Relaxed structures from a DFT study of gaseous AuBr2; name: gold dibromide

They can include metastable forms and fragments. An ion may have rearranged or come apart. Learned potentials proposed many of the starting structures.

The neutral form of AuBr2 (1 Au and 2 Br atoms, doublet), relaxed in ωB97X-D3(BJ):
3
pbc="F F F"
Au 0 0 -0.001
Br -1.951 0.489 1.165
Br 1.952 -0.489 -1.164

The cation of AuBr2 (1 Au and 2 Br atoms, charge +1, singlet), relaxed in ωB97X-D3(BJ):
3
pbc="F F F"
Au -1.525 0.609 1.003
Br 0.683 0.725 -0.018
Br 0.842 -1.334 -0.986

The anion of AuBr2 (1 Au and 2 Br atoms, charge -1, singlet), relaxed in ωB97X-D3(BJ):
3
pbc="F F F"
Au 0 0 0
Br -2.032 0.494 1.207
Br 2.032 -0.494 -1.207
